Relaxed structures: amorphous SiO2/HfO2 with an oxide layer of 75% Ti and 25% Ra

Each slab has the added oxide between SiO2 below and HfO2 above. Learned potentials melted, quenched and relaxed it. DFT then relaxed only its middle, for up to 12 steps.

A slab (Hf24O110Ra2Si24Ti6), relaxed in r2SCAN:
166
Lattice="10.5 0 0 0 10.5 0 0 0 29" pbc="T T F"
O 4.976 3.59 5.171
O 7.311 4.863 5.223
O 5.118 6.359 5.232
O 6.064 8.851 5.284
O 5.819 0.955 5.372
O 8.28 0.032 5.504
O 0.345 1.408 5.55
O 8.697 2.614 5.477
O 3.318 1.573 5.65
Si 5.746 4.946 5.688
Si 4.845 2.131 5.923
O 3.46 8.271 5.887
Si 6.719 10.214 5.908
Si 8.514 4.124 6.035
O 9.864 5.05 5.981
Si 5.002 7.804 5.961
Si 9.296 1.217 6.053
Si 1.825 1.175 6.228
O 1.703 10.051 6.233
O 1.164 7.209 6.438
Si 2.095 8.552 6.713
Si 0.31 5.913 7.012
O 5.679 4.941 7.32
O 5.481 2.404 7.433
O 1.847 2.175 7.516
O 7.958 3.794 7.532
O 6.62 9.999 7.545
O 5.318 7.782 7.561
O 9.252 0.925 7.683
O 1.253 4.799 7.745
Si 6.4 3.652 8.004
O 9.771 6.56 8.038
O 2.117 8.838 8.312
Si 1.799 3.466 8.494
Si 5.643 9.071 8.495
O 8.858 8.914 8.712
O 4.357 10.012 8.812
Si 8.922 0.16 9.101
O 3.215 3.545 9.283
Si 9.436 7.478 9.349
Si 2.921 9.639 9.411
O 0.652 2.919 9.53
O 2.067 0.446 9.625
O 6.519 3.391 9.566
O 7.518 0.818 9.81
O 5.895 8.383 9.96
O 10.128 0.624 10.168
Si 1.045 1.513 10.261
O 8.274 6.908 10.348
O 0.295 7.433 10.283
Si 6.49 1.983 10.412
O 4.862 1.633 10.469
Si 3.648 2.763 10.681
O 3.243 8.712 10.704
Si 4.781 8.239 11.138
O 2.235 2.166 11.298
O 4.389 3.873 11.604
O 4.52 6.764 11.776
Si 0.589 6.99 11.843
O 6.889 2.623 11.864
Si 8.215 6.727 11.986
O 1.944 6.118 12.139
O 5.106 9.307 12.291
O 7.128 5.605 12.427
O 9.737 6.248 12.385
Ti 5.963 4.094 12.507
O 7.925 8.197 12.709
O 0.775 8.326 12.681
Si 3.374 6.383 12.921
O 1.892 0.081 13.015
O 9.644 10.273 12.978
O 7.08 0.286 13.334
Hf 3.573 9.62 13.443
Si 0.59 9.726 13.45
Si 8.215 9.642 13.467
O 3.204 7.745 13.847
O 3.929 5.244 13.916
O 5.669 3.208 14.05
Ti 6.832 1.759 14.458
O 8.332 2.634 14.709
O 0.701 9.459 15.039
O 8.373 9.437 15.072
O 4.399 10.041 15.128
Ti 4.149 4.168 15.573
O 3.811 2.324 15.769
O 0.022 4.451 15.781
O 10.182 1.037 16.121
O 6.393 1.164 16.123
Hf 9.49 2.83 16.296
O 9.809 7.705 16.326
Ti 9.766 9.774 16.337
O 5.637 4.49 16.388
Ti 4.401 0.772 16.47
Ti 9.793 5.941 16.556
O 2.863 4.96 16.709
Ra 2.238 7.902 16.677
Ra 6.809 7.967 16.762
O 8.191 5.393 17.052
O 2.922 0.03 17.286
O 8.348 9.994 17.732
O 8.163 2.673 17.852
O 5.425 10.119 17.966
O 0.299 2.744 18.102
O 0.364 5.948 18.098
O 0.39 9.764 18.056
O 5.595 2.59 18.249
Hf 1.774 4.356 18.336
Hf 6.707 4.397 18.252
O 5.763 6.16 18.301
Hf 6.974 0.966 18.379
O 2.806 2.628 18.369
Hf 1.624 0.967 18.534
O 3.415 7.962 19.082
O 8.503 7.805 19.279
O 8.404 4.557 19.618
O 3.19 4.784 19.63
Hf 9.541 9.545 19.598
Hf 9.492 2.778 19.739
Hf 4.42 9.633 19.702
O 8.419 0.962 19.824
Hf 4.302 2.66 19.766
Hf 9.664 6.295 19.783
Hf 4.503 6.383 19.752
O 3.131 0.723 19.892
O 5.712 0.946 20.169
O 0.421 0.996 20.168
O 5.673 4.336 20.153
O 0.461 4.363 20.179
O 0.338 7.958 20.242
O 5.653 8.062 20.282
O 4.51 2.703 21.844
O 9.761 2.699 21.843
O 4.512 6.196 21.838
O 9.759 6.201 21.838
O 4.51 9.712 21.836
O 9.758 9.711 21.834
O 1.785 2.701 22.042
O 7.035 2.697 22.032
O 1.782 6.198 22.035
O 7.033 6.194 22.039
O 1.783 9.702 22.032
O 7.032 9.697 22.036
Hf 5.916 0.948 22.324
Hf 0.666 0.951 22.327
Hf 0.669 4.447 22.33
Hf 5.917 4.444 22.329
Hf 5.922 7.946 22.326
Hf 0.67 7.951 22.322
Hf 3.253 2.699 23.429
Hf 8.5 2.695 23.425
Hf 3.255 6.198 23.421
Hf 8.505 6.195 23.424
Hf 3.254 9.702 23.419
Hf 8.505 9.699 23.421
O 9.792 0.947 23.799
O 4.543 0.951 23.798
O 4.545 4.449 23.802
O 9.792 4.45 23.798
O 2.108 7.95 23.844
O 4.546 7.951 23.791
O 9.797 7.952 23.791
O 2.101 0.948 23.853
O 7.349 0.948 23.85
O 7.353 4.443 23.854
O 2.104 4.452 23.856
O 7.358 7.946 23.85

A slab (Hf24O110Ra2Si24Ti6), relaxed in r2SCAN:
166
Lattice="10.5 0 0 0 10.5 0 0 0 30" pbc="T T F"
O 4.485 0.013 5.145
O 4.401 7.62 5.207
O 4.502 2.638 5.691
Si 3.951 9.093 5.744
O 2.312 8.982 5.785
O 3.802 5.15 5.887
Si 5.057 1.201 6.142
O 6.688 1.162 6.307
O 2.048 3.235 6.519
Si 3.596 3.694 6.535
Si 4.222 6.594 6.488
O 0.42 6.954 6.922
Si 1.615 8.083 6.994
O 10.227 4.294 7.144
O 8.996 0.065 7.194
O 5.656 6.439 7.23
O 4.698 9.013 7.207
O 8.428 6.353 7.42
O 2.917 7.122 7.403
Si 7.608 0.792 7.623
Si 0.862 3.185 7.619
O 4.47 0.941 7.659
Si 9.959 5.845 7.661
O 0.477 1.61 7.802
O 0.916 9.347 7.795
Si 10.395 0.1 8.056
O 4.059 3.789 8.083
Si 6.963 6.134 8.123
O 6.933 4.547 8.413
Si 5.059 10.08 8.355
O 8.03 2.126 8.494
O 6.671 10.283 8.522
O 1.39 3.783 9.046
O 10.357 5.938 9.222
Si 7.229 3.268 9.326
O 7.061 6.882 9.536
Si 4.386 3.384 9.622
O 9.892 10.307 9.614
O 5.811 2.633 9.748
O 4.393 9.901 9.812
Si 0.963 5.035 9.956
O 4.276 7.435 10.325
O 3.345 2.467 10.446
O 4.557 4.798 10.394
O 2.186 5.896 10.471
O 10.045 2.074 10.605
O 8.078 3.785 10.622
Si 9.431 0.614 10.942
Si 3.732 6.06 10.931
Si 4.857 8.83 10.941
O 6.488 8.881 10.996
Si 7.223 7.413 11.057
O 0.148 4.427 11.22
O 7.907 0.791 11.423
Si 9.432 3.336 11.354
O 8.833 7.518 11.423
O 1.798 0.72 11.552
Si 2.793 1.976 11.891
O 0.798 8.568 12.03
O 6.325 6.658 12.144
O 10.029 0.137 12.428
Si 10.088 7.563 12.453
O 4.275 8.911 12.455
Si 1.105 10.116 12.547
O 3.778 6.054 12.56
O 2.209 3.362 12.667
O 0.388 6.193 12.833
O 3.868 1.36 12.914
O 9.542 3.229 12.959
Ti 0.604 4.464 13.306
Hf 7.62 0.735 13.455
Hf 5.175 7.372 13.749
O 8.238 5.471 13.822
O 5.915 10.43 13.834
Ti 3.535 4.663 13.915
O 9.469 7.89 13.94
O 1.974 10.033 13.887
O 7.215 2.569 14.018
Ti 4.097 10.351 14.023
O 6.939 7.707 14.513
O 1.952 5.048 14.557
Si 8.309 6.893 14.59
Ti 8.145 3.867 14.79
O 4.276 3.372 14.914
O 8.608 0.011 14.972
O 10.181 4.301 15.003
O 4.582 5.854 14.973
O 4.204 8.646 15.077
Ra 1.457 7.791 15.595
O 3.996 0.588 15.799
O 1.211 2.218 15.78
O 6.923 4.638 15.959
Si 0.029 3.248 16.207
O 8.714 6.69 16.154
Hf 3.167 2.364 16.292
O 8.99 2.703 16.397
Ti 5.003 4.616 16.651
Hf 8.24 9.66 16.682
O 6.53 8.823 16.854
O 3.188 4.471 17.138
Hf 4.67 9.469 17.158
O 5.259 2.934 17.317
Ti 7.549 5.88 17.431
O 9.842 8.784 17.462
O 0.449 3.936 17.566
O 2.748 9.17 17.726
O 8.089 0.618 18.015
O 5.731 5.751 17.957
O 1.333 6.894 18.095
O 2.953 1.833 18.154
Ra 0.722 0.482 18.406
O 8.248 4.595 18.364
Hf 8.285 2.626 18.534
O 5.491 0.193 18.562
Hf 1.735 4.972 18.68
O 4.748 8.077 18.75
O 7.815 7.128 18.861
Hf 4.666 1.971 19.11
Hf 10.004 7.564 19.131
Hf 2.793 7.883 19.385
O 3.273 5.879 19.749
O 9.714 2.473 19.753
O 6.816 2.135 19.896
O 0.114 5.786 19.919
Hf 6.005 7.036 19.864
Hf 7.178 0.015 20.049
O 0.95 8.682 20.041
O 1.773 3.677 20.201
O 9.061 10.169 20.267
O 4.699 3.562 20.376
O 1.439 0.906 20.82
O 6.695 8.687 20.763
O 4.269 1.059 20.857
O 9.328 7.703 21.08
O 3.564 8.152 21.219
Hf 0.442 2.554 21.414
Hf 3.142 4.393 21.549
O 6.34 6.39 21.782
Hf 10.46 9.631 21.818
Hf 5.747 2.586 21.922
O 6.618 0.554 22.037
Hf 0.06 6.153 21.954
O 2.073 5.925 22.182
Hf 2.977 0.834 22.417
O 10.166 4.258 22.463
Hf 7.839 7.877 22.498
O 10.125 1.09 22.56
O 2.224 2.762 22.589
O 4.858 4.386 22.691
O 1.691 9.889 22.721
O 7.646 2.965 22.755
O 0.605 7.8 22.968
Hf 2.696 7.958 22.972
O 8.781 9.556 23.116
O 4.693 1.576 23.241
O 8.902 6.299 23.205
Hf 8.414 1.215 23.675
Hf 5.5 6.099 23.714
O 3.813 9.69 23.673
Hf 5.732 10.141 23.654
O 6.298 8.169 23.825
Hf 8.539 4.341 23.89
O 3.746 6.83 24.216
O 6.884 5.1 24.688
O 6.972 0.522 24.845
O 9.137 2.686 24.794

A slab (Hf24O110Ra2Si24Ti6), relaxed in r2SCAN:
166
Lattice="10.5 0 0 0 10.5 0 0 0 29" pbc="T T F"
O 0.985 2.749 5.083
O 1.237 5.369 5.21
O 4.037 5.784 5.281
O 2.299 7.861 5.435
O 2.121 0.061 5.457
O 10.129 0.573 5.458
O 9.185 4.072 5.666
Si 1.067 1.28 5.792
O 7.373 2.01 5.845
Si 0.334 4.105 5.78
O 6.572 4.59 5.769
Si 2.515 6.272 5.758
O 6.233 7.219 5.829
O 8.583 8.67 5.762
Si 5.492 5.781 6.095
Si 7.741 3.559 6.296
Si 1.964 9.177 6.332
O 6.373 9.893 6.302
Si 9.562 9.841 6.37
Si 7.108 8.425 6.461
Si 7.122 0.737 6.86
O 0.416 9.106 6.882
O 8.574 0.166 7.387
O 1.441 1.63 7.361
O 0.587 4.054 7.381
O 2.531 6.176 7.375
O 5.068 5.57 7.655
O 2.905 9.26 7.658
O 3.155 3.699 7.926
O 7.752 3.458 7.952
O 7.347 8.009 8.021
O 6.284 1.317 8.117
Si 1.657 3.068 8.097
Si 3.575 5.255 8.21
Si 7.194 2.384 9.012
Si 2.363 9.084 9.237
O 1.334 2.834 9.621
Si 7.373 8.533 9.576
O 0.936 9.826 9.568
O 8.574 1.928 9.76
O 3.653 5.533 9.794
O 2.183 7.581 9.859
O 8.852 9.105 9.886
O 6.242 9.666 9.982
O 3.556 9.86 9.973
O 6.215 2.955 10.152
O 7.103 7.224 10.505
Si 10.206 9.624 10.616
Si 2.586 6.277 10.785
Si 4.877 10.004 10.845
O 1.449 5.099 11.016
Si 1.385 3.471 11.097
Si 9.214 1.956 11.266
O 9.834 0.471 11.457
O 4.726 0.941 11.593
O 10.409 3.007 11.65
Si 6.638 3.304 11.678
O 7.172 4.815 11.661
O 0.2 8.519 11.684
O 2.726 2.8 11.751
Si 7.505 6.367 11.809
O 4.848 8.893 12.017
O 7.885 2.348 12.174
O 9.054 6.535 12.182
O 3.146 6.706 12.229
Si 4.019 2.136 12.475
O 5.329 3.156 12.629
Si 10.106 7.576 12.846
O 6.699 6.867 13.133
O 0.745 6.641 13.486
Ti 5.664 8.332 13.479
O 9.347 8.56 13.903
O 6.897 9.661 13.945
O 3.629 1.704 13.992
Ti 2.648 7.315 13.95
O 2.232 9.066 14.008
O 2.208 4.114 14.102
O 9.995 3.453 14.627
O 4.494 7.67 14.62
Si 8.35 9.524 14.749
Ti 0.649 4.92 14.902
O 8.885 0.564 14.977
Ti 2.604 2.875 15.303
O 1.28 1.392 15.457
O 2.119 6.479 15.513
Ti 2.053 10.162 15.507
Ra 5.947 1.32 15.578
Ti 9.676 2.085 15.785
Ra 7.385 6.015 15.781
O 10.066 6.046 15.856
O 7.9 8.719 16.067
O 8.061 2.975 16.285
O 4.097 3.28 16.319
O 1.295 3.895 16.422
O 0.881 9.226 16.393
O 3.623 10.004 16.477
Hf 0.867 7.298 16.916
O 9.927 2.287 17.8
O 9.136 10.443 17.77
O 6.081 7.649 17.932
O 6.156 10.201 17.874
O 9.53 7.596 17.997
O 2.76 7.668 17.958
Hf 4.408 8.897 17.998
O 2.514 2.103 18.106
O 6.089 2.456 18.194
Hf 7.935 8.972 18.155
Hf 8.049 3.338 18.299
O 0.967 5.782 18.31
Hf 4.178 3.361 18.38
Hf 0.925 3.642 18.447
O 7.287 5.149 18.403
O 4.622 5.28 18.765
O 9.627 4.398 19.215
O 2.562 4.292 19.424
Hf 9.691 0.743 19.488
Hf 2.694 6.316 19.533
Hf 6.113 6.394 19.507
O 0.896 10.214 19.494
O 4.166 10.221 19.458
Hf 6.138 0.864 19.563
Hf 9.75 6.38 19.578
Hf 2.45 0.851 19.672
O 7.83 10.14 19.888
O 7.931 2.186 19.973
O 7.918 7.366 20.022
O 0.802 2.244 20.086
O 4.401 2.195 20.09
O 4.394 7.51 20.05
O 0.94 7.307 20.186
O 2.632 0.999 21.727
O 6.141 1.003 21.725
O 9.642 1.002 21.721
O 2.63 6.251 21.729
O 6.139 6.256 21.725
O 9.636 6.256 21.731
O 2.634 3.524 21.927
O 6.137 3.527 21.917
O 9.635 3.53 21.919
O 2.644 8.777 21.924
O 6.144 8.78 21.916
O 9.647 8.777 21.924
Hf 0.883 2.409 22.21
Hf 4.387 2.412 22.212
Hf 7.888 2.412 22.206
Hf 0.893 7.66 22.217
Hf 4.393 7.663 22.211
Hf 7.893 7.663 22.211
Hf 2.635 4.995 23.312
Hf 6.138 4.997 23.306
Hf 9.636 4.996 23.312
Hf 2.645 10.245 23.312
Hf 6.146 10.245 23.307
Hf 9.646 10.248 23.308
O 0.888 1.034 23.682
O 4.39 1.036 23.68
O 7.897 1.036 23.676
O 0.881 3.843 23.739
O 4.389 3.847 23.737
O 7.885 3.846 23.735
O 0.887 6.285 23.689
O 4.386 6.287 23.678
O 7.884 6.288 23.684
O 0.898 9.092 23.744
O 4.399 9.095 23.739
O 7.893 9.096 23.737

A slab (Hf24O110Ra2Si24Ti6), relaxed in r2SCAN:
166
Lattice="10.5 0 0 0 10.5 0 0 0 29" pbc="T T F"
O 5.09 1.649 5.223
O 2.459 2.173 5.238
O 3.092 10.142 5.205
O 7.808 2.2 5.487
O 2.63 7.328 5.512
Si 3.602 1.123 5.708
O 6.095 4.151 5.749
O 10.441 2.784 5.802
Si 6.279 2.517 5.939
O 2.141 4.635 5.896
O 9.418 0.23 5.966
O 0.182 6.115 5.958
Si 1.507 3.139 6.135
Si 3.26 8.761 6.055
Si 9.194 1.832 6.264
Si 1.749 6.162 6.288
O 4.846 8.746 6.279
O 8.343 5.433 6.395
O 9.32 8.074 6.522
Si 6.777 5.261 6.739
O 6.265 6.781 6.695
O 7.219 9.412 6.817
Si 9.443 6.507 6.894
Si 8.832 9.543 6.918
Si 6.088 8.315 7.185
O 3.617 1.126 7.339
O 6.202 2.205 7.538
O 2.619 8.9 7.533
O 1.699 2.822 7.73
O 8.988 1.961 7.889
O 1.749 6.509 7.896
O 6.53 4.688 8.239
Si 3.077 2.262 8.366
O 9.324 9.931 8.417
O 4.138 3.494 8.466
O 9.465 6.393 8.525
Si 5.746 3.326 8.616
Si 2.61 7.685 8.608
O 5.972 8.357 8.818
O 3.969 6.852 8.921
Si 8.765 0.82 9.049
O 7.211 0.528 9.421
O 2.7 1.559 9.745
Si 4.69 8.019 9.818
O 3.109 8.702 9.896
O 6.064 2.759 10.095
Si 9.738 6.649 10.092
Si 6.259 1.209 10.534
O 9.423 1.19 10.506
O 0.837 6.626 10.613
O 9.236 8.122 10.603
O 4.872 0.372 10.664
O 8.899 5.565 10.967
Si 3.397 1.02 11.08
O 5.34 7.849 11.264
O 7.122 1.187 11.926
O 2.317 0.244 12.014
Si 8.747 0.988 11.975
O 3.793 2.235 12.068
Si 1.44 7.054 12.092
Si 9.389 8.471 12.186
O 2.851 7.779 12.416
Si 8.469 5.678 12.535
O 0.497 8.381 12.541
O 8.945 9.97 12.54
O 6.953 5.218 12.857
O 8.727 7.231 12.996
Ti 4.898 8.194 13.049
O 9.309 2.021 13.069
O 1.45 5.909 13.219
O 9.443 4.702 13.406
Ti 2.922 1.701 13.612
Ti 2.2 9.411 13.56
O 3.953 9.723 13.645
O 6.343 8.563 13.933
Si 9.201 3.261 14.131
O 2.321 3.234 14.234
Si 6.564 4.681 14.376
O 4.485 6.922 14.376
O 1.504 0.438 14.475
Ti 2.693 6.494 14.542
O 7.625 3.403 14.628
O 5.072 4.18 14.558
O 4.244 1.772 14.808
Ra 6.625 0.581 15.039
O 2.036 8.132 14.969
O 10.19 3.01 15.35
O 6.909 5.881 15.396
Ti 3.68 3.437 15.554
O 2.833 5.327 15.932
Hf 6.077 7.722 15.962
O 7.72 8.907 16.108
Hf 0.703 1.302 16.16
O 4.772 9.277 16.29
O 9.279 0.77 16.591
O 2.52 2.091 16.625
Ra 9.166 5.644 16.768
O 4.486 3.654 17.34
O 4.693 7.069 17.494
O 1.412 10.365 17.486
Hf 3.442 9.024 17.699
O 7.573 3.529 17.815
O 7.178 7.333 17.837
O 6.916 0.402 17.947
O 2.179 7.295 17.925
Hf 8.309 9.134 18.023
Hf 3.357 5.583 18.051
Hf 8.491 1.777 18.204
O 2.183 3.913 18.163
O 9.915 7.999 18.235
O 3.872 0.465 18.318
Ti 3.387 2.317 18.306
O 10.426 2.36 18.503
O 9.435 0.07 19.161
O 10.218 5.475 19.151
O 4.691 8.885 19.348
Hf 0.854 0.328 19.364
Hf 6.297 3.852 19.372
O 4.85 5.381 19.394
Hf 0.811 7.248 19.402
Hf 5.973 7.174 19.399
Hf 5.629 0.27 19.48
O 4.918 2.276 19.515
Hf 0.796 3.91 19.515
O 2.092 2.01 19.856
O 2.161 5.634 19.929
O 7.204 9.028 19.854
O 1.794 9.089 19.877
O 7.463 2.108 19.973
O 7.29 5.561 19.963
O 0.882 0.324 21.552
O 6.131 0.319 21.564
O 0.877 3.82 21.552
O 6.127 3.814 21.566
O 0.879 7.322 21.554
O 6.128 7.31 21.565
O 3.411 0.319 21.748
O 3.408 7.321 21.75
O 8.659 0.317 21.758
O 3.407 3.823 21.75
O 8.654 3.814 21.766
O 8.657 7.316 21.761
Hf 2.293 2.07 22.031
Hf 2.292 5.571 22.034
Hf 2.293 9.071 22.034
Hf 7.545 9.066 22.048
Hf 7.542 2.064 22.052
Hf 7.542 5.565 22.052
Hf 4.877 0.317 23.145
Hf 10.134 0.318 23.143
Hf 4.875 3.818 23.146
Hf 10.134 3.815 23.144
Hf 4.876 7.317 23.146
Hf 10.132 7.317 23.144
O 0.929 2.07 23.51
O 6.172 2.064 23.525
O 0.928 5.568 23.511
O 6.173 5.563 23.525
O 0.928 9.073 23.509
O 6.172 9.067 23.515
O 3.73 2.07 23.561
O 8.987 2.064 23.578
O 3.73 5.572 23.565
O 8.988 5.568 23.574
O 3.729 9.069 23.568
O 8.986 9.069 23.574

A slab (Hf24O110Ra2Si24Ti6), relaxed in r2SCAN:
166
Lattice="10.5 0 0 0 10.5 0 0 0 29" pbc="T T F"
O 4.387 8.602 5.226
O 2.157 7.042 5.366
O 7.006 9.18 5.391
O 1.742 9.541 5.444
O 4.971 0.527 5.636
O 9.665 8.575 5.653
Si 2.89 8.423 5.801
Si 5.517 9.542 5.943
O 10.315 5.756 6.046
O 5.868 2.868 6.08
O 2.182 4.626 6.105
O 7.888 6.806 6.15
O 10.125 0.453 6.174
Si 8.16 8.385 6.225
O 8.047 4.34 6.25
Si 1.388 6 6.343
Si 0.329 9.527 6.263
O 3.144 2.26 6.389
Si 4.702 1.822 6.547
O 0.4 2.81 6.564
Si 8.85 5.644 6.714
Si 1.938 3.24 6.868
Si 7.188 3.207 6.972
Si 9.874 1.693 7.145
O 8.286 2.009 7.128
O 3.113 8.473 7.418
O 5.635 9.435 7.556
O 8.072 8.752 7.819
O 0.643 9.047 7.801
O 1.496 6.551 7.875
O 4.987 1.571 8.14
O 8.966 5.626 8.338
Si 1.843 8.073 8.342
O 6.578 3.609 8.442
O 1.97 3.516 8.453
O 10.328 1.296 8.63
Si 6.776 9.222 8.683
O 4.002 5.78 8.933
O 6.5 7.536 9.11
Si 5.461 2.698 9.213
Si 3.04 4.472 9.402
O 9.67 3.504 9.703
Si 5.153 6.799 9.654
O 4.181 3.421 9.816
Si 9.183 5.043 9.833
O 4.39 8.224 9.786
O 1.873 8.48 9.899
O 6.859 10.136 9.962
Si 9.978 1.959 10.088
O 6.137 2.073 10.51
O 10.339 5.914 10.594
O 2.218 4.884 10.726
O 8.642 1.31 10.788
O 7.889 5.031 10.795
Si 3.225 8.644 10.759
Si 7.121 0.904 10.948
O 5.514 5.992 11.026
O 0.555 1.701 11.244
O 3.658 10.062 11.421
Si 0.909 5.228 11.609
O 3.234 7.485 11.847
Si 6.824 5.559 11.881
O 0.179 4.065 12.418
O 6.616 0.547 12.461
Ti 4.932 10.191 12.722
O 7.419 6.758 12.788
O 1.301 6.196 12.903
O 6.462 4.353 12.97
Ti 0.555 2.262 13.051
Si 2.519 7.223 13.233
O 5.554 8.696 13.209
O 2.321 2.757 13.406
O 1.815 8.593 13.697
O 0.903 0.502 13.976
O 3.673 0.019 14.169
O 3.683 6.66 14.192
O 9.818 2.599 14.293
Ti 6.746 7.556 14.358
Si 2.04 10.013 14.424
Si 6.115 4.386 14.572
O 4.495 4.283 14.852
Ra 9.89 5.313 14.905
Ra 8.246 0.6 15.023
Ti 3.052 3.074 14.958
O 8.168 8.256 14.979
O 6.588 5.836 15.143
O 6.651 3.136 15.451
Ti 3.405 5.901 15.841
O 2.124 4.385 15.865
O 5.484 8.663 15.872
O 2.315 9.667 15.999
Ti 4.32 10.062 16.032
O 2.066 7.002 16.127
O 2.699 1.882 16.227
O 5.255 1.008 16.408
O 4.412 6.437 17.307
Hf 5.917 2.795 17.469
O 7.683 1.624 17.606
O 0.275 1.777 17.729
O 0.21 4.287 17.723
O 7.436 6.922 17.74
O 0.129 7.018 17.668
Hf 1.831 8.27 17.666
O 0.175 9.507 17.739
Hf 1.953 3.025 17.757
O 4.032 3.763 17.752
O 7.489 4.141 17.796
O 3.932 9.314 17.818
O 7.41 9.444 17.782
Hf 5.758 8.071 17.969
Hf 9.041 8.143 18.215
Hf 9.156 2.913 18.269
O 5.532 1.417 19.039
O 2.275 6.686 19.021
O 2.365 1.446 19.065
Hf 7.375 0.329 19.236
Hf 0.426 0.352 19.227
Hf 3.997 5.354 19.162
Hf 0.434 5.657 19.226
Hf 3.912 0.198 19.341
Hf 7.35 5.534 19.287
O 5.58 6.702 19.491
O 2.119 4.199 19.601
O 9.124 6.716 19.635
O 2.071 9.452 19.643
O 9.147 1.459 19.661
O 5.701 4.173 19.693
O 5.686 9.412 19.705
O 9.151 4.219 19.785
O 9.119 9.463 19.753
O 0.403 0.088 21.369
O 3.902 0.083 21.37
O 7.397 0.086 21.372
O 0.395 5.337 21.373
O 3.896 5.337 21.375
O 7.397 5.334 21.374
O 0.396 2.811 21.567
O 3.899 2.809 21.56
O 7.394 2.809 21.565
O 0.393 8.06 21.568
O 3.896 8.058 21.57
O 7.4 8.056 21.562
Hf 2.147 3.927 21.853
Hf 5.645 3.928 21.855
Hf 9.145 3.926 21.855
Hf 2.146 9.174 21.853
Hf 5.649 9.174 21.854
Hf 9.146 9.176 21.853
Hf 0.398 1.339 22.953
Hf 3.899 1.339 22.951
Hf 7.395 1.341 22.956
Hf 0.391 6.589 22.958
Hf 3.893 6.588 22.96
Hf 7.397 6.59 22.957
O 2.151 0.043 23.324
O 5.65 0.046 23.326
O 9.15 0.049 23.321
O 2.144 5.293 23.329
O 5.643 5.296 23.33
O 9.144 5.296 23.329
O 2.15 2.485 23.377
O 5.644 2.489 23.383
O 9.144 2.489 23.382
O 2.14 7.735 23.383
O 5.649 7.737 23.381
O 9.142 7.741 23.388
